Relaxed surfaces of CdPbPdPt (Cmcm)

Miller indices refer to the conventional cell with roughly a = 3.8 Å, b = 19.2 Å, c = 4.2 Å. A slab's termination, or an adsorbate's site, needn't be the most stable one. Unless it was free, the lattice is the bulk crystal's, which may come from another functional.

A (010) slab (4 Cd, 4 Pb, 4 Pd and 4 Pt atoms), relaxed in r2SCAN:
16
Lattice="3.8094 0 0 0 4.1443 0 0 0 31.5961" pbc="T T F"
Pb 0 3.108 7.181
Pt 1.905 1.036 7.85
Pd 1.905 3.108 9.847
Cd 0 1.036 9.869
Pd 1.905 1.036 12
Cd 0 3.108 11.968
Pt 1.905 3.108 14.02
Pb 0 1.036 14.681
Pb 1.905 3.108 16.915
Pt 0 1.036 17.576
Cd 1.905 1.036 19.628
Pd 0 3.108 19.597
Pd 0 1.036 21.749
Cd 1.905 3.108 21.728
Pt 0 3.108 23.746
Pb 1.905 1.036 24.415

A (131) slab (8 Cd, 8 Pb, 8 Pd and 8 Pt atoms), relaxed in r2SCAN:
32
Lattice="5.6291 0 0 -1.7622 10.5855 0 0 0 23.5399" pbc="T T F"
Pt 1.532 5.355 7.451
Pb 4.363 5.897 7.459
Cd 0.122 2.896 7.606
Cd 1.732 0.454 8.021
Pd 2.93 2.973 7.955
Pd 4.537 0.433 8.267
Pb 1.604 8.108 8.261
Pt -1.229 8.588 8.613
Pt 4.641 4.235 9.868
Pb 1.804 4.799 10.099
Pd 0.54 1.842 10.256
Cd 3.337 1.78 10.357
Pd 0.311 9.913 10.636
Cd 3.124 9.898 10.747
Pb -0.978 6.89 10.847
Pt 1.826 7.469 11.103
Pt 2.041 3.117 12.437
Pb 4.845 3.696 12.693
Cd 0.742 0.688 12.793
Pd 3.556 0.673 12.904
Cd 0.53 8.805 13.183
Pd 3.327 8.743 13.283
Pb 2.063 5.786 13.441
Pt -0.774 6.35 13.672
Pt 5.095 1.998 14.927
Pb 2.263 2.478 15.279
Pd -0.67 10.152 15.273
Cd 2.135 10.132 15.519
Pd 0.937 7.613 15.585
Cd 3.745 7.689 15.934
Pb -0.496 4.688 16.081
Pt 2.335 5.231 16.089

A (151) slab (10 Cd, 10 Pb, 10 Pd and 10 Pt atoms), relaxed in r2SCAN:
40
Lattice="5.6291 0 0 0.8158 11.9798 0 0 0 24.4727" pbc="T T F"
Pb 4.196 10.538 7.267
Cd 1.747 1.313 7.553
Cd 5.776 3.69 7.66
Pt 1.361 10.857 7.734
Pd 4.538 1.209 7.833
Pd 2.995 3.715 7.98
Pt 1.548 6.046 7.964
Pb 4.369 6.6 8.069
Pb 1.558 8.516 9.262
Pt 4.373 9.051 9.706
Pd 2.912 11.622 9.911
Cd 5.701 11.552 10.027
Pd 0.528 2.142 10.126
Cd 3.326 2.103 10.128
Pt 4.653 4.575 10.151
Pb 1.809 5.025 10.513
Pb 4.636 6.944 11.647
Pt 1.819 7.473 11.981
Cd 3.104 9.915 12.093
Pd 5.911 9.859 12.134
Pd 3.585 0.479 12.339
Cd 0.763 0.423 12.38
Pt 2.048 2.865 12.492
Pb 4.86 3.394 12.825
Pb 2.058 5.314 13.96
Pt 4.843 5.764 14.322
Pd 3.339 8.196 14.347
Cd 6.17 8.236 14.345
Cd 4.611 10.766 14.446
Pd 1.77 10.696 14.562
Pt 5.123 1.287 14.767
Pb 2.309 1.822 15.211
Pb 5.127 3.738 16.403
Pt 2.319 4.292 16.508
Pd 0.872 6.624 16.493
Pd 4.958 9.129 16.639
Pt 3.321 11.461 16.738
Cd 3.72 6.648 16.812
Cd 2.12 9.025 16.92
Pb 6.116 11.781 17.206
